Relaxed surfaces of Ni2SiO4 (Fd-3m)

Miller indices refer to the conventional cell with roughly a = 8.0 Å. A slab's termination, or an adsorbate's site, needn't be the most stable one. Unless it was free, the lattice is the bulk crystal's, which may come from another functional.

A (100) slab (16 Ni, 32 O and 8 Si atoms), relaxed in RPBE:
56
Lattice="5.8028 0 0 0 5.8028 0 0 0 30.363" pbc="T T F"
O 4.267 1.244 6.937
O 4.267 4.559 6.937
Ni 3.706 2.901 7.128
Si 4.288 0 7.966
O 2.864 0 8.949
O 5.721 0 8.924
Ni 1.396 1.501 9.089
O 3 2.901 9.072
Ni 1.396 4.302 9.089
O 5.755 2.901 9.171
Si 4.371 2.901 10.078
O 4.325 1.515 11.036
O 4.325 4.288 11.036
Ni 2.877 0 11.062
Ni 5.776 0 11.064
O 1.436 1.524 11.149
O 1.436 4.279 11.149
Si 1.43 2.901 12.118
Ni 4.328 1.445 13.135
O 0.053 2.901 13.076
O 2.804 2.901 13.082
Ni 4.328 4.358 13.135
O 0.055 0 13.186
O 2.803 0 13.191
Si 1.428 0 14.156
O 1.427 1.375 15.124
O 1.427 4.428 15.124
O 4.329 1.375 15.239
Ni 2.878 2.901 15.182
Ni 5.78 2.901 15.181
O 4.329 4.428 15.239
Si 4.33 0 16.209
O 2.957 0 17.18
O 5.705 0 17.174
Ni 1.428 1.445 17.229
Ni 1.428 4.357 17.229
O 2.954 2.901 17.288
O 5.707 2.901 17.284
Si 4.331 2.901 18.245
O 4.337 1.524 19.212
O 4.337 4.278 19.212
Ni 2.877 0 19.308
Ni 5.776 0 19.301
O 1.426 1.512 19.325
O 1.426 4.291 19.325
Si 1.473 2.901 20.279
O 2.848 2.901 21.198
Ni 4.295 1.499 21.281
O 0.096 2.901 21.273
Ni 4.295 4.304 21.281
O 5.761 0 21.413
O 2.813 0 21.461
Si 1.373 0 22.403
Ni 0.766 2.901 23.213
O 1.335 1.248 23.432
O 1.335 4.555 23.432

A (100) slab with H added as an adsorbate (1 H, 32 Ni, 64 O and 16 Si atoms, net moment 6.9 μB), relaxed in RPBE with the first 62 atoms held:
113
Lattice="5.8028 5.8028 0 -5.8028 5.8028 0 0 0 30.363" pbc="T T F"
O -1.535 4.559 5.687
O 4.267 4.559 5.687
O -1.535 7.047 5.687
O 4.267 7.047 5.687
Ni -2.097 2.901 5.878
Ni -2.097 8.704 5.878
Si -1.515 5.803 6.716
Si 4.288 5.803 6.716
O -2.939 5.803 7.699
O -0.081 5.803 7.674
O 2.864 5.803 7.699
O 5.721 5.803 7.674
Ni 1.396 1.501 7.839
O -2.803 2.901 7.822
Ni 1.396 4.302 7.839
Ni 1.396 7.304 7.839
O -2.803 8.704 7.822
Ni 1.396 10.105 7.839
O -0.048 2.901 7.921
O -0.048 8.704 7.921
Si -1.432 2.901 8.828
Si -1.432 8.704 8.828
O -1.478 1.515 9.786
O -1.478 4.288 9.786
Ni -2.926 5.803 9.812
Ni -0.027 5.803 9.814
Ni 2.877 5.803 9.812
Ni 5.776 5.803 9.814
O -1.478 7.317 9.786
O -1.478 10.091 9.786
O 1.436 1.524 9.899
O 1.436 4.279 9.899
O 1.436 7.327 9.899
O 1.436 10.082 9.899
Si 1.43 2.901 10.868
Si 1.43 8.704 10.868
O 0.053 2.901 11.826
O 2.804 2.901 11.832
O 0.053 8.704 11.826
O 2.804 8.704 11.832
Ni -1.475 4.358 11.885
Ni 4.328 4.358 11.885
O -5.748 5.803 11.936
O -2.999 5.803 11.941
O 0.055 5.803 11.936
O 2.803 5.803 11.941
Ni -1.475 7.248 11.885
Ni 4.328 7.248 11.885
Si -4.374 5.803 12.906
Si 1.428 5.803 12.906
Ni -0.023 2.901 13.931
Ni 2.878 2.901 13.932
O -4.376 4.428 13.874
O 1.427 4.428 13.874
O -4.376 7.178 13.874
O 1.427 7.178 13.874
Ni -0.023 8.704 13.931
Ni 2.878 8.704 13.932
O -1.474 4.428 13.989
O 4.329 4.428 13.989
O -1.474 7.178 13.989
O 4.329 7.178 13.989
Si 4.339 5.801 14.927
Si -1.481 5.804 14.956
O -2.858 5.802 15.934
O -0.092 5.801 15.92
Ni 1.369 1.42 16.024
O -0.094 2.949 16.003
O -2.879 2.982 15.984
O 3.007 5.794 15.956
O 5.653 5.8 15.968
O -2.855 8.634 16.022
O -0.084 8.654 16.019
Ni 1.361 10.175 16.045
Ni 1.499 4.356 16.051
Ni 1.49 7.241 16.063
Si -1.49 3.045 16.918
Si -1.466 8.585 16.974
Ni 4.166 5.775 17.705
O -1.618 1.8 17.949
O -1.449 4.382 17.945
Ni -2.884 5.803 18.044
Ni 0.043 5.797 17.977
O -1.445 7.213 17.963
O 1.371 4.276 18.12
O -1.513 9.782 18.068
O 1.425 1.522 18.163
O 1.375 7.299 18.161
O 1.494 10.029 18.207
Ni -5.399 5.818 18.981
Si 1.342 2.953 19.085
Si 1.413 8.619 19.135
Ni -1.271 1.514 19.858
O -0.013 2.97 20.045
Ni -1.509 4.203 20.007
Ni -1.548 7.511 20.01
O 2.626 2.848 20.16
O 0.088 8.569 20.159
O 2.739 8.67 20.205
O -2.619 5.823 20.305
O 3.49 5.76 20.282
Ni -1.004 10.154 20.317
O -5.261 5.57 20.862
Si -3.777 5.699 21.583
O 1.341 5.315 21.913
Si 2.986 5.619 21.875
Ni -3.008 8.539 22.047
O 3.843 4.234 22.239
Ni 2.867 8.577 22.167
O -3.369 4.458 22.543
O -3.779 7.031 22.526
H 0.899 5.731 22.669
O 3.366 6.924 22.742

A (100) slab with H added as an adsorbate (1 H, 32 Ni, 64 O and 16 Si atoms, net moment 3 μB), relaxed in RPBE with the first 62 atoms held:
113
Lattice="5.8028 5.8028 0 -5.8028 5.8028 0 0 0 30.363" pbc="T T F"
O -1.535 4.559 5.687
O 4.267 4.559 5.687
O -1.535 7.047 5.687
O 4.267 7.047 5.687
Ni -2.097 2.901 5.878
Ni -2.097 8.704 5.878
Si -1.515 5.803 6.716
Si 4.288 5.803 6.716
O -2.939 5.803 7.699
O -0.081 5.803 7.674
O 2.864 5.803 7.699
O 5.721 5.803 7.674
Ni 1.396 1.501 7.839
O -2.803 2.901 7.822
Ni 1.396 4.302 7.839
Ni 1.396 7.304 7.839
O -2.803 8.704 7.822
Ni 1.396 10.105 7.839
O -0.048 2.901 7.921
O -0.048 8.704 7.921
Si -1.432 2.901 8.828
Si -1.432 8.704 8.828
O -1.478 1.515 9.786
O -1.478 4.288 9.786
Ni -2.926 5.803 9.812
Ni -0.027 5.803 9.814
Ni 2.877 5.803 9.812
Ni 5.776 5.803 9.814
O -1.478 7.317 9.786
O -1.478 10.091 9.786
O 1.436 1.524 9.899
O 1.436 4.279 9.899
O 1.436 7.327 9.899
O 1.436 10.082 9.899
Si 1.43 2.901 10.868
Si 1.43 8.704 10.868
O 0.053 2.901 11.826
O 2.804 2.901 11.832
O 0.053 8.704 11.826
O 2.804 8.704 11.832
Ni -1.475 4.358 11.885
Ni 4.328 4.358 11.885
O -5.748 5.803 11.936
O -2.999 5.803 11.941
O 0.055 5.803 11.936
O 2.803 5.803 11.941
Ni -1.475 7.248 11.885
Ni 4.328 7.248 11.885
Si -4.374 5.803 12.906
Si 1.428 5.803 12.906
Ni -0.023 2.901 13.931
Ni 2.878 2.901 13.932
O -4.376 4.428 13.874
O 1.427 4.428 13.874
O -4.376 7.178 13.874
O 1.427 7.178 13.874
Ni -0.023 8.704 13.931
Ni 2.878 8.704 13.932
O -1.474 4.428 13.989
O 4.329 4.428 13.989
O -1.474 7.178 13.989
O 4.329 7.178 13.989
Si 4.293 5.803 14.911
Si -1.453 5.806 14.963
O -2.854 5.813 15.927
O -0.08 5.819 15.929
O 2.984 5.801 15.936
Ni 1.367 1.41 16.039
O -0.09 2.925 15.983
O -2.894 2.977 16.014
Ni 1.474 4.362 16.027
O 5.624 5.793 15.961
O -2.844 8.606 16.047
O -0.066 8.649 16.04
Ni 1.375 10.196 16.037
Ni 1.497 7.229 16.078
Si -1.476 3.076 16.917
Si -1.453 8.53 16.971
Ni 4.486 5.795 17.62
O -1.437 1.789 17.948
O -1.462 4.405 17.882
O 1.363 4.207 18.049
Ni -2.874 5.801 18.014
O -1.422 7.236 18.039
O -1.404 9.817 18.002
O 1.407 1.428 18.224
Ni 0.085 5.775 18.155
O 1.488 7.431 18.281
O 1.373 10.225 18.262
Si 1.397 2.898 19.042
Si 1.437 8.832 19.217
Ni -5.466 5.818 19.323
Ni 3.315 7.01 19.42
Ni 3.506 4.635 19.506
O 2.797 2.925 19.988
O -2.929 3.008 20.081
O 0.065 2.997 20.076
Ni -1.393 7.431 20.149
Ni -1.421 4.305 20.287
O -0.07 5.741 20.273
O 0.192 8.784 20.309
O -2.634 5.808 20.716
O 2.668 5.772 20.704
O 0.577 0.653 21.149
Si 1.152 5.611 21.477
Ni 0.889 2.478 21.661
Si -3.845 5.837 21.854
Ni 0.978 8.667 22.225
O 1.07 4.203 22.284
O 0.97 6.879 22.486
O -4.091 4.498 22.698
O -3.574 7.226 22.856
H -3.766 7.124 23.803

A (100) slab with H added as an adsorbate (1 H, 32 Ni, 64 O and 16 Si atoms, net moment 1 μB), relaxed in RPBE with the first 62 atoms held:
113
Lattice="5.8028 5.8028 0 -5.8028 5.8028 0 0 0 30.363" pbc="T T F"
O -1.535 4.559 5.687
O 4.267 4.559 5.687
O -1.535 7.047 5.687
O 4.267 7.047 5.687
Ni -2.097 2.901 5.878
Ni -2.097 8.704 5.878
Si -1.515 5.803 6.716
Si 4.288 5.803 6.716
O -2.939 5.803 7.699
O -0.081 5.803 7.674
O 2.864 5.803 7.699
O 5.721 5.803 7.674
Ni 1.396 1.501 7.839
O -2.803 2.901 7.822
Ni 1.396 4.302 7.839
Ni 1.396 7.304 7.839
O -2.803 8.704 7.822
Ni 1.396 10.105 7.839
O -0.048 2.901 7.921
O -0.048 8.704 7.921
Si -1.432 2.901 8.828
Si -1.432 8.704 8.828
O -1.478 1.515 9.786
O -1.478 4.288 9.786
Ni -2.926 5.803 9.812
Ni -0.027 5.803 9.814
Ni 2.877 5.803 9.812
Ni 5.776 5.803 9.814
O -1.478 7.317 9.786
O -1.478 10.091 9.786
O 1.436 1.524 9.899
O 1.436 4.279 9.899
O 1.436 7.327 9.899
O 1.436 10.082 9.899
Si 1.43 2.901 10.868
Si 1.43 8.704 10.868
O 0.053 2.901 11.826
O 2.804 2.901 11.832
O 0.053 8.704 11.826
O 2.804 8.704 11.832
Ni -1.475 4.358 11.885
Ni 4.328 4.358 11.885
O -5.748 5.803 11.936
O -2.999 5.803 11.941
O 0.055 5.803 11.936
O 2.803 5.803 11.941
Ni -1.475 7.248 11.885
Ni 4.328 7.248 11.885
Si -4.374 5.803 12.906
Si 1.428 5.803 12.906
Ni -0.023 2.901 13.931
Ni 2.878 2.901 13.932
O -4.376 4.428 13.874
O 1.427 4.428 13.874
O -4.376 7.178 13.874
O 1.427 7.178 13.874
Ni -0.023 8.704 13.931
Ni 2.878 8.704 13.932
O -1.474 4.428 13.989
O 4.329 4.428 13.989
O -1.474 7.178 13.989
O 4.329 7.178 13.989
Si -1.487 5.803 14.952
Si 4.334 5.802 14.962
O -2.866 5.805 15.917
O -0.102 5.804 15.914
O 2.96 5.798 15.932
O 5.709 5.798 15.934
Ni 1.42 1.46 15.989
O -2.864 2.892 16.018
O -0.087 2.917 16.014
Ni 1.437 4.369 15.986
Ni 1.437 7.237 15.987
O -2.851 8.723 16.039
O -0.087 8.696 16.032
Ni 1.42 10.148 15.998
Si -1.475 2.882 16.962
Si -1.467 8.723 16.991
O -1.448 1.523 17.916
O -1.507 4.282 17.897
O -1.502 7.321 17.921
Ni -2.953 5.81 18.026
Ni -0.096 5.809 17.983
O -1.435 10.064 17.989
O 1.413 1.575 18.108
O 1.405 4.362 18.11
Ni -5.8 5.801 18.075
Ni 2.942 5.8 18.075
O 1.429 7.236 18.111
O 1.43 10.021 18.145
Si 1.351 2.973 19.064
Si 1.412 8.613 19.091
Ni -1.466 4.376 19.931
O -0.035 3.033 19.983
Ni -1.379 7.177 19.964
O 0.039 8.526 20.033
Ni -1.245 1.528 20.117
O 2.686 2.978 20.063
O -2.802 5.813 20.145
O 2.778 8.604 20.072
O -5.587 5.848 20.245
O 3.302 5.829 20.18
Ni -1.256 10.052 20.163
Si -4.187 5.817 21.194
Si 2.808 5.712 21.803
O 1.152 5.463 21.857
Ni 2.623 2.814 21.954
O -4.103 4.504 22.148
Ni 2.513 8.715 22.096
O 3.636 4.351 22.247
O -4.113 7.121 22.164
O 3.177 7.079 22.602
H 0.745 5.836 22.654

A (100) slab (32 Ni, 64 O and 16 Si atoms, net moment 2 μB), relaxed in RPBE with the first 62 atoms held:
112
Lattice="5.8028 5.8028 0 -5.8028 5.8028 0 0 0 30.363" pbc="T T F"
O -1.535 4.559 5.687
O 4.267 4.559 5.687
O -1.535 7.047 5.687
O 4.267 7.047 5.687
Ni -2.097 2.901 5.878
Ni -2.097 8.704 5.878
Si -1.515 5.803 6.716
Si 4.288 5.803 6.716
O -2.939 5.803 7.699
O -0.081 5.803 7.674
O 2.864 5.803 7.699
O 5.721 5.803 7.674
Ni 1.396 1.501 7.839
O -2.803 2.901 7.822
Ni 1.396 4.302 7.839
Ni 1.396 7.304 7.839
O -2.803 8.704 7.822
Ni 1.396 10.105 7.839
O -0.048 2.901 7.921
O -0.048 8.704 7.921
Si -1.432 2.901 8.828
Si -1.432 8.704 8.828
O -1.478 1.515 9.786
O -1.478 4.288 9.786
Ni -2.926 5.803 9.812
Ni -0.027 5.803 9.814
Ni 2.877 5.803 9.812
Ni 5.776 5.803 9.814
O -1.478 7.317 9.786
O -1.478 10.091 9.786
O 1.436 1.524 9.899
O 1.436 4.279 9.899
O 1.436 7.327 9.899
O 1.436 10.082 9.899
Si 1.43 2.901 10.868
Si 1.43 8.704 10.868
O 0.053 2.901 11.826
O 2.804 2.901 11.832
O 0.053 8.704 11.826
O 2.804 8.704 11.832
Ni -1.475 4.358 11.885
Ni 4.328 4.358 11.885
O -5.748 5.803 11.936
O -2.999 5.803 11.941
O 0.055 5.803 11.936
O 2.803 5.803 11.941
Ni -1.475 7.248 11.885
Ni 4.328 7.248 11.885
Si -4.374 5.803 12.906
Si 1.428 5.803 12.906
Ni -0.023 2.901 13.931
Ni 2.878 2.901 13.932
O -4.376 4.428 13.874
O 1.427 4.428 13.874
O -4.376 7.178 13.874
O 1.427 7.178 13.874
Ni -0.023 8.704 13.931
Ni 2.878 8.704 13.932
O -1.474 4.428 13.989
O 4.329 4.428 13.989
O -1.474 7.178 13.989
O 4.329 7.178 13.989
Si 4.293 5.804 14.909
Si -1.461 5.804 14.968
O -0.085 5.808 15.931
O 2.984 5.805 15.929
Ni 1.38 1.408 16.039
O -0.101 2.936 16.001
O -2.88 2.991 16.033
Ni 1.48 4.366 16.016
O -2.842 5.803 15.951
O 5.629 5.799 15.954
O -2.835 8.604 16.039
O -0.055 8.644 16.025
Ni 1.493 7.233 16.068
Ni 1.38 10.197 16.054
Si -1.474 3.07 16.945
Si -1.441 8.52 16.957
Ni 4.509 5.792 17.608
O -1.445 1.775 17.962
O 1.383 4.219 18.02
O -1.454 4.372 17.991
O -1.396 7.233 18.021
O -1.371 9.816 17.976
Ni -2.876 5.817 18.103
Ni 0.106 5.795 18.143
O 1.418 1.427 18.169
O 1.496 7.409 18.247
O 1.377 10.205 18.245
Si 1.448 2.895 18.993
Si 1.4 8.809 19.196
Ni -5.445 5.809 19.312
Ni 3.275 6.973 19.394
Ni 3.55 4.623 19.486
O 2.85 2.919 19.906
O 0.161 2.959 20.045
Ni -1.424 4.238 20.103
O 2.839 8.734 20.051
O -0.045 5.781 20.244
Ni -1.388 7.413 20.153
O 0.174 8.788 20.294
O -2.716 5.814 20.415
O 2.68 5.73 20.676
O 0.511 0.621 21.146
Si 1.15 5.617 21.453
Ni 0.915 2.436 21.699
Si -3.787 5.915 21.738
Ni 1.099 8.697 22.193
O 1.004 4.203 22.263
O 1.035 6.899 22.446
O -3.903 4.518 22.53
O -3.491 7.339 22.545

A (100) slab with O2H added as an adsorbate (1 H, 32 Ni, 66 O and 16 Si atoms, net moment 1 μB), relaxed in RPBE with the first 62 atoms held:
115
Lattice="5.8028 5.8028 0 -5.8028 5.8028 0 0 0 30.363" pbc="T T F"
O -1.535 4.559 5.687
O 4.267 4.559 5.687
O -1.535 7.047 5.687
O 4.267 7.047 5.687
Ni -2.097 2.901 5.878
Ni -2.097 8.704 5.878
Si -1.515 5.803 6.716
Si 4.288 5.803 6.716
O -2.939 5.803 7.699
O -0.081 5.803 7.674
O 2.864 5.803 7.699
O 5.721 5.803 7.674
Ni 1.396 1.501 7.839
O -2.803 2.901 7.822
Ni 1.396 4.302 7.839
Ni 1.396 7.304 7.839
O -2.803 8.704 7.822
Ni 1.396 10.105 7.839
O -0.048 2.901 7.921
O -0.048 8.704 7.921
Si -1.432 2.901 8.828
Si -1.432 8.704 8.828
O -1.478 1.515 9.786
O -1.478 4.288 9.786
Ni -2.926 5.803 9.812
Ni -0.027 5.803 9.814
Ni 2.877 5.803 9.812
Ni 5.776 5.803 9.814
O -1.478 7.317 9.786
O -1.478 10.091 9.786
O 1.436 1.524 9.899
O 1.436 4.279 9.899
O 1.436 7.327 9.899
O 1.436 10.082 9.899
Si 1.43 2.901 10.868
Si 1.43 8.704 10.868
O 0.053 2.901 11.826
O 2.804 2.901 11.832
O 0.053 8.704 11.826
O 2.804 8.704 11.832
Ni -1.475 4.358 11.885
Ni 4.328 4.358 11.885
O -5.748 5.803 11.936
O -2.999 5.803 11.941
O 0.055 5.803 11.936
O 2.803 5.803 11.941
Ni -1.475 7.248 11.885
Ni 4.328 7.248 11.885
Si -4.374 5.803 12.906
Si 1.428 5.803 12.906
Ni -0.023 2.901 13.931
Ni 2.878 2.901 13.932
O -4.376 4.428 13.874
O 1.427 4.428 13.874
O -4.376 7.178 13.874
O 1.427 7.178 13.874
Ni -0.023 8.704 13.931
Ni 2.878 8.704 13.932
O -1.474 4.428 13.989
O 4.329 4.428 13.989
O -1.474 7.178 13.989
O 4.329 7.178 13.989
Si -1.475 5.803 14.961
Si 4.327 5.802 14.959
O -2.849 5.804 15.925
O -0.103 5.803 15.933
O 2.952 5.802 15.923
O 5.702 5.804 15.926
Ni 1.428 1.448 15.978
O -2.852 2.902 16.032
O -0.104 2.903 16.039
Ni 1.424 4.357 15.979
Ni 1.426 7.247 15.979
O -2.85 8.699 16.038
O -0.096 8.7 16.04
Ni 1.432 10.16 15.978
Si -1.48 2.905 16.998
Si -1.474 8.684 17.003
O -1.492 1.524 17.962
O -1.493 4.277 17.972
Ni 2.883 5.794 18.049
Ni 5.778 5.799 18.038
O -1.473 7.322 17.979
O -1.482 10.079 17.952
O 1.417 1.518 18.068
O 1.417 4.3 18.066
Ni -2.916 5.829 18.059
Ni -0.028 5.812 18.069
O 1.447 7.312 18.074
O 1.452 10.095 18.067
Si 1.36 2.91 19.019
Si 1.392 8.706 19.013
O -0.019 2.903 19.925
O 0.029 8.72 19.922
Ni -1.444 1.495 20.026
O 2.734 2.922 19.998
Ni -1.442 4.314 20.038
Ni -1.436 10.089 20.008
O 2.739 8.696 20.077
O -2.936 5.829 20.17
O 0.055 5.765 20.229
O 2.903 5.788 20.187
Ni -1.421 7.316 20.169
O 0.016 11.583 20.163
Si -4.364 5.837 21.118
Si 1.496 5.719 21.169
Ni 1.933 8.705 21.892
Ni 2.348 2.804 22.018
O 1.293 1.333 22.092
O -1.652 8.033 22.104
O 1.545 4.427 22.154
O -4.252 4.601 22.164
O 1.49 6.992 22.193
H -0.222 7.212 23.042
O -1.176 7.354 23.289

A (100) slab with O2H added as an adsorbate (1 H, 32 Ni, 66 O and 16 Si atoms, net moment 7 μB), relaxed in RPBE with the first 62 atoms held:
115
Lattice="5.8028 5.8028 0 -5.8028 5.8028 0 0 0 30.363" pbc="T T F"
O -1.535 4.559 5.687
O 4.267 4.559 5.687
O -1.535 7.047 5.687
O 4.267 7.047 5.687
Ni -2.097 2.901 5.878
Ni -2.097 8.704 5.878
Si -1.515 5.803 6.716
Si 4.288 5.803 6.716
O -2.939 5.803 7.699
O -0.081 5.803 7.674
O 2.864 5.803 7.699
O 5.721 5.803 7.674
Ni 1.396 1.501 7.839
O -2.803 2.901 7.822
Ni 1.396 4.302 7.839
Ni 1.396 7.304 7.839
O -2.803 8.704 7.822
Ni 1.396 10.105 7.839
O -0.048 2.901 7.921
O -0.048 8.704 7.921
Si -1.432 2.901 8.828
Si -1.432 8.704 8.828
O -1.478 1.515 9.786
O -1.478 4.288 9.786
Ni -2.926 5.803 9.812
Ni -0.027 5.803 9.814
Ni 2.877 5.803 9.812
Ni 5.776 5.803 9.814
O -1.478 7.317 9.786
O -1.478 10.091 9.786
O 1.436 1.524 9.899
O 1.436 4.279 9.899
O 1.436 7.327 9.899
O 1.436 10.082 9.899
Si 1.43 2.901 10.868
Si 1.43 8.704 10.868
O 0.053 2.901 11.826
O 2.804 2.901 11.832
O 0.053 8.704 11.826
O 2.804 8.704 11.832
Ni -1.475 4.358 11.885
Ni 4.328 4.358 11.885
O -5.748 5.803 11.936
O -2.999 5.803 11.941
O 0.055 5.803 11.936
O 2.803 5.803 11.941
Ni -1.475 7.248 11.885
Ni 4.328 7.248 11.885
Si -4.374 5.803 12.906
Si 1.428 5.803 12.906
Ni -0.023 2.901 13.931
Ni 2.878 2.901 13.932
O -4.376 4.428 13.874
O 1.427 4.428 13.874
O -4.376 7.178 13.874
O 1.427 7.178 13.874
Ni -0.023 8.704 13.931
Ni 2.878 8.704 13.932
O -1.474 4.428 13.989
O 4.329 4.428 13.989
O -1.474 7.178 13.989
O 4.329 7.178 13.989
Si -1.475 5.804 14.962
Si 4.329 5.802 14.959
O -2.847 5.807 15.93
O -0.102 5.808 15.929
O 2.953 5.801 15.921
O 5.702 5.799 15.927
Ni 1.429 1.445 15.983
O -2.85 2.904 16.034
O -0.094 2.902 16.029
Ni 1.423 4.357 15.981
Ni 1.423 7.25 15.978
O -2.847 8.7 16.041
O -0.108 8.699 16.042
Ni 1.428 10.161 15.979
Si -1.471 2.907 16.99
Si -1.478 8.681 17.011
O -1.467 1.516 17.938
O -1.465 4.292 17.944
Ni 2.883 5.804 18.032
O -1.483 7.335 18.013
O -1.476 10.07 17.978
O 1.429 1.511 18.078
O 1.428 4.292 18.068
Ni -2.921 5.809 18.074
Ni -0.024 5.822 18.069
Ni 5.778 5.804 18.056
O 1.424 7.322 18.066
O 1.422 10.108 18.061
Si 1.377 2.905 19.025
Si 1.484 8.717 19.012
O 2.863 8.713 19.904
Ni -1.476 1.515 20.004
O 0.005 2.905 19.951
Ni -1.469 4.296 20.01
O 0.105 8.734 20.007
Ni -1.488 10.093 20.008
O 2.717 2.912 20.061
O 2.896 5.787 20.143
O 0 0.003 20.218
O -2.957 5.753 20.217
O 0.042 5.821 20.195
Ni -1.487 7.293 20.181
Si 1.485 5.844 21.127
Si -4.384 5.724 21.186
Ni 1.83 2.907 21.969
Ni 0.523 8.612 22.015
O 1.624 7.176 22.055
O -1.24 7.859 22.123
O 1.487 4.626 22.198
O -4.251 6.958 22.244
O 1.315 10.228 22.168
H -2.456 6.865 23.185
O -1.467 6.941 23.224

A (100) slab (32 Ni, 64 O and 16 Si atoms), relaxed in RPBE with the first 62 atoms held:
112
Lattice="5.8028 5.8028 0 -5.8028 5.8028 0 0 0 30.363" pbc="T T F"
O -1.535 4.559 5.687
O 4.267 4.559 5.687
O -1.535 7.047 5.687
O 4.267 7.047 5.687
Ni -2.097 2.901 5.878
Ni -2.097 8.704 5.878
Si -1.515 5.803 6.716
Si 4.288 5.803 6.716
O -2.939 5.803 7.699
O -0.081 5.803 7.674
O 2.864 5.803 7.699
O 5.721 5.803 7.674
Ni 1.396 1.501 7.839
O -2.803 2.901 7.822
Ni 1.396 4.302 7.839
Ni 1.396 7.304 7.839
O -2.803 8.704 7.822
Ni 1.396 10.105 7.839
O -0.048 2.901 7.921
O -0.048 8.704 7.921
Si -1.432 2.901 8.828
Si -1.432 8.704 8.828
O -1.478 1.515 9.786
O -1.478 4.288 9.786
Ni -2.926 5.803 9.812
Ni -0.027 5.803 9.814
Ni 2.877 5.803 9.812
Ni 5.776 5.803 9.814
O -1.478 7.317 9.786
O -1.478 10.091 9.786
O 1.436 1.524 9.899
O 1.436 4.279 9.899
O 1.436 7.327 9.899
O 1.436 10.082 9.899
Si 1.43 2.901 10.868
Si 1.43 8.704 10.868
O 0.053 2.901 11.826
O 2.804 2.901 11.832
O 0.053 8.704 11.826
O 2.804 8.704 11.832
Ni -1.475 4.358 11.885
Ni 4.328 4.358 11.885
O -5.748 5.803 11.936
O -2.999 5.803 11.941
O 0.055 5.803 11.936
O 2.803 5.803 11.941
Ni -1.475 7.248 11.885
Ni 4.328 7.248 11.885
Si -4.374 5.803 12.906
Si 1.428 5.803 12.906
Ni -0.023 2.901 13.931
Ni 2.878 2.901 13.932
O -4.376 4.428 13.874
O 1.427 4.428 13.874
O -4.376 7.178 13.874
O 1.427 7.178 13.874
Ni -0.023 8.704 13.931
Ni 2.878 8.704 13.932
O -1.474 4.428 13.989
O 4.329 4.428 13.989
O -1.474 7.178 13.989
O 4.329 7.178 13.989
Si -1.474 5.803 14.959
Si 4.329 5.802 14.959
O -2.848 5.805 15.927
O -0.1 5.805 15.927
O 2.954 5.801 15.927
O 5.703 5.801 15.927
Ni 1.43 1.445 15.979
O -2.853 2.902 16.033
O -0.095 2.901 16.033
Ni 1.429 4.358 15.978
Ni 1.425 7.248 15.979
O -2.846 8.705 16.039
O -0.1 8.705 16.039
Ni 1.425 10.161 15.979
Si -1.474 2.901 16.989
Si -1.473 8.705 17.003
O -1.474 1.517 17.944
O -1.474 4.286 17.944
O -1.474 7.334 17.98
O -1.473 10.074 17.982
O 1.438 1.512 18.072
O 1.438 4.292 18.073
Ni -2.923 5.799 18.055
Ni -0.025 5.801 18.054
Ni 2.88 5.806 18.055
Ni 5.779 5.806 18.054
O 1.417 7.315 18.074
O 1.417 10.095 18.074
Si 1.386 2.902 19.024
Si 1.472 8.704 19.026
O 0.016 2.902 19.94
O 2.84 8.705 19.943
Ni -1.474 1.516 20.01
O 2.769 2.901 20.023
Ni -1.472 4.287 20.009
O 0.087 8.704 20.026
Ni -1.474 7.288 20.057
Ni -1.473 10.121 20.055
O 0.002 0.021 20.186
O -2.949 5.782 20.187
O 0.004 5.786 20.184
O 2.856 5.821 20.184
Si -4.375 5.806 21.155
Si 1.429 5.804 21.153
Ni 2.088 2.905 21.961
Ni 0.769 8.706 21.963
O -4.484 4.562 22.186
O 1.527 4.56 22.184
O 1.331 7.05 22.182
O -4.267 7.05 22.185
